Relaxed structures from a DFT study of an O vacancy in a stack of amorphous HfO2 between TiN(001) electrodes

They can include metastable forms and reference structures, such as a clean host or a free molecule. Learned potentials proposed many of the starting structures, and made any amorphous part.

A periodic cell (Hf53N65O106Ti65), relaxed in HSE06:
289
Lattice="10.79 0 0 0 10.79 0 -0.3902 -0.1193 27.2244" pbc="T T T"
Ti 4.01 3.217 0.043
N 5.279 7.777 0.024
N 9.372 8.637 0.007
N 0.293 0.294 0.078
Ti 2.354 0.709 0.066
N 4.436 1.134 0.112
Ti 6.513 1.64 0.084
N 8.572 1.98 0.079
Ti 10.655 2.256 0.12
Ti 8.09 4.075 0.07
Ti 1.61 4.894 0.076
Ti 5.608 5.724 0.074
N 7.743 6.139 0.092
Ti 9.833 6.568 0.065
N 1.104 6.926 0.059
Ti 3.188 7.33 0.073
Ti 7.325 8.103 0.091
Ti 0.656 9.059 0.124
Ti 4.877 9.865 0.104
Ti 9.03 10.737 0.126
Ti 2.797 9.427 2.043
N 2.355 0.722 2.141
N 10.655 2.387 2.121
Ti 1.936 2.786 2.106
N 4.016 3.223 2.102
Ti 6.117 3.581 2.052
N 8.162 4.048 2.126
Ti 10.223 4.497 2.071
N 1.528 4.861 2.109
Ti 3.576 5.333 2.064
N 5.679 5.704 2.107
N 3.191 7.356 2.128
N 7.337 8.197 2.126
Ti 9.429 8.556 2.057
Ti 6.871 10.331 2.059
N 9.008 10.694 2.147
Ti 0.289 0.316 2.19
Ti 4.442 1.098 2.161
N 6.513 1.56 2.16
Ti 8.602 2.009 2.163
Ti 7.773 6.096 2.177
N 9.826 6.533 2.151
Ti 1.101 6.914 2.164
Ti 5.28 7.812 2.175
N 0.712 9.019 2.164
N 4.837 9.848 2.16
N 4.432 1.138 4.24
N 8.588 1.962 4.233
Ti 10.673 2.346 4.171
N 1.955 2.794 4.231
Ti 4.018 3.256 4.185
N 6.096 3.624 4.21
Ti 8.154 4.031 4.215
N 10.248 4.459 4.21
Ti 1.589 4.854 4.17
N 3.598 5.286 4.217
Ti 5.621 5.718 4.207
N 7.761 6.125 4.226
N 1.122 6.953 4.219
Ti 3.204 7.36 4.225
N 5.276 7.777 4.206
N 9.423 8.608 4.242
Ti 0.703 9.078 4.212
N 2.783 9.443 4.236
Ti 4.841 9.805 4.243
N 6.925 10.266 4.231
N 0.299 0.312 4.262
Ti 2.349 0.715 4.285
Ti 6.526 1.507 4.293
Ti 9.851 6.564 4.292
Ti 7.338 8.234 4.267
Ti 9.029 10.674 4.296
Ti 0.271 0.321 6.34
N 2.354 0.753 6.347
N 6.525 1.555 6.331
Ti 8.553 2.008 6.315
Ti 1.948 2.783 6.328
N 4.019 3.207 6.299
Ti 6.076 3.59 6.312
N 8.178 4.034 6.32
Ti 10.295 4.499 6.316
N 1.536 4.869 6.339
N 5.694 5.7 6.287
Ti 7.817 6.081 6.301
N 9.846 6.516 6.341
Ti 1.066 6.942 6.265
N 3.201 7.359 6.3
Ti 5.319 7.793 6.251
N 7.377 8.189 6.338
N 0.701 9.035 6.33
N 4.867 9.86 6.34
Ti 4.453 1.188 6.36
N 10.659 2.382 6.364
Ti 3.603 5.219 6.389
Ti 9.458 8.55 6.389
Ti 2.768 9.482 6.43
Ti 6.936 10.288 6.389
N 9.002 10.684 6.376
Ti 3.227 7.337 8.232
N 6.103 3.621 8.334
Ti 5.67 5.742 8.322
Ti 2.273 0.762 8.377
Ti 6.559 1.489 8.354
N 1.928 2.826 8.406
Ti 4.034 3.332 8.372
Ti 8.176 3.954 8.363
N 10.262 4.45 8.396
N 7.783 6.099 8.434
Ti 9.935 6.51 8.374
N 1.143 6.966 8.374
N 5.287 7.792 8.375
Ti 7.32 8.242 8.359
Ti 0.752 8.993 8.379
Ti 4.868 9.761 8.371
Ti 9.054 10.701 8.423
N 0.305 0.325 8.514
N 4.414 1.168 8.513
N 8.564 1.947 8.484
Ti 10.629 2.451 8.513
Ti 1.524 4.864 8.467
N 3.61 5.345 8.512
N 9.482 8.606 8.541
N 2.811 9.407 8.53
N 6.926 10.224 8.557
O 8.163 4.028 10.382
O 5.721 5.756 10.356
O 7.608 8.132 10.43
O 10.376 2.277 10.466
O 4.059 3.352 10.529
O 1.664 5.18 10.546
O 9.8 6.483 10.542
O 0.738 9.248 10.493
O 2.417 0.586 10.594
O 6.515 1.292 10.552
Hf 7.684 5.967 10.579
Hf 2.825 9.263 10.647
O 4.779 10.059 10.606
Hf 4.42 1.426 10.664
Hf 3.761 5.346 10.696
O 8.99 10.644 10.654
O 3.405 7.39 11.14
Hf 9.706 8.487 11.091
Hf 0.296 0.584 11.225
Hf 8.307 2.2 11.206
Hf 6.766 9.881 11.225
Hf 0.573 5.584 12.161
O 5.707 8.481 12.497
O 7.631 6.121 12.625
O 8.338 9.003 12.588
O 4.141 1.665 12.738
O 7.263 3.052 12.704
O 10.546 7.423 12.698
O 1.284 1.375 12.805
O 9.586 1.535 12.76
O 4.219 5.407 12.775
O 2.637 9.294 12.815
O -0.109 9.922 12.782
O 6.969 0.252 12.935
O 10.033 4.329 12.95
O 1.897 4.014 13.062
Hf 3.973 7.496 13.247
O 1.892 6.613 13.523
Hf 3.811 3.608 13.71
Hf 2.802 0.455 13.757
Hf 7.803 4.496 13.835
Hf 7.193 7.784 13.761
Hf 8.964 10.64 13.782
Hf 0.412 2.88 13.974
Hf 0.842 8.476 14.097
O 5.482 7.184 14.637
O 4.439 10.303 14.732
Hf 6.12 0.72 14.777
O 2.461 2.211 14.842
O 6.243 4.7 15.018
O 7.404 9.387 15.002
O 5.006 2.337 15.125
O 8.072 1.153 15.153
O 8.195 6.532 15.241
O 2.967 7.897 15.17
O 1.761 10.149 15.172
O 8.985 3.857 15.336
O 9.955 9.59 15.301
O 0.598 4.635 15.433
O -0.063 1.549 15.497
O 3.455 4.532 15.496
Hf 2.057 6.001 15.611
O 0.309 7.169 15.745
Hf 6.21 6.199 16.328
Hf 9.737 5.532 16.355
Hf 3.798 9.405 16.465
Hf 9.066 2.295 16.631
Hf 3.559 2.622 16.628
O 6.226 -0.037 16.736
Hf 0.426 10.62 16.652
Hf 8.031 9.658 16.939
O 3.329 0.67 17.101
O 4.851 7.769 17.112
O 9.359 0.428 17.413
O 7.728 5.33 17.506
O 7.352 2.405 17.59
O 10.224 3.602 17.707
O 2.163 6.381 17.685
O 2.023 9.293 17.723
O 5.076 5.23 17.807
O 7.317 7.903 17.849
O 4.963 2.56 18.04
O 2.393 3.598 18.029
O 10.195 9.129 18.008
O 1.04 1.063 18.157
O 10.127 6.418 18.208
Hf 0.854 7.744 18.531
O 4.535 9.851 18.498
Hf 6.506 3.891 18.623
Hf 6.004 0.885 18.666
O 7.593 10.447 18.875
Hf 3.349 5.221 18.97
Hf 2.732 0.103 19.074
Hf 0.68 2.846 19.134
Hf 5.457 8.07 19.061
Hf 8.403 6.542 19.337
Hf 9.561 10.428 19.618
O 8.047 4.536 19.782
O 9.715 1.634 19.85
O 3.901 7.018 19.996
O 6.876 2.255 20.05
O 6.483 6.547 20.077
O 4.534 0.979 20.196
O 8.695 8.494 20.198
O 0.746 10.091 20.159
O 4.776 4.234 20.252
O 2.048 1.658 20.43
O 1.24 7.086 20.384
O 2.19 4.402 20.477
O 10.491 3.752 20.662
O 5.996 9.263 20.651
O 3.095 9.651 20.782
Hf 8.544 2.969 20.937
O 9.486 6.263 21.161
Hf 3.478 2.891 21.546
Hf 0.521 5.35 21.537
Hf 5.701 5.425 21.709
Hf 2.806 7.666 21.803
Hf 4.771 10.425 21.812
O 9.092 10.573 21.815
Hf 1.574 0.028 21.863
Hf 7.713 9.06 21.852
O 7.412 4.649 22.271
O 3.374 0.986 22.557
O 8.453 2.302 22.819
O 4.984 3.632 22.818
O 4.121 6.207 22.753
O 6.63 7.101 22.759
O 4.309 8.672 22.8
O 1.706 6.283 22.884
O 2.228 3.559 22.995
Hf 8.581 6.127 22.967
O 1.755 9.155 22.951
O 6.471 10.349 22.981
O 0.57 1.213 23.09
O 10.12 4.793 23.139
O 8.978 8.147 23.107
Hf 9.45 0.939 23.606
Hf 5.135 7.539 24.343
Hf 2.907 5.256 24.351
Hf 1.657 2.398 24.704
Hf 5.741 3.502 24.835
O 5.085 5.557 25.028
O 3.046 7.265 25.045
Hf 2.288 9.281 25.024
O 8.546 10.485 24.984
O 6.043 1.548 25.13
O 10.309 2.285 25.098
O 7.72 3.987 25.144
Hf 9.751 4.294 25.12
O 9.229 6.354 25.058
Hf 9.177 8.414 25.129
Hf 6.385 10.396 25.101
O 2.101 0.52 25.216
O 3.556 3.286 25.16
O 1.14 4.535 25.184
O 6.91 8.261 25.167
O 0.304 8.933 25.238
O 4.513 9.526 25.168
N 1.566 2.626 27.099
N 5.664 3.55 27.082
N 9.852 4.32 27.211
N 3.192 5.177 27.158
N 2.393 9.301 27.167
N 6.542 10.188 27.216
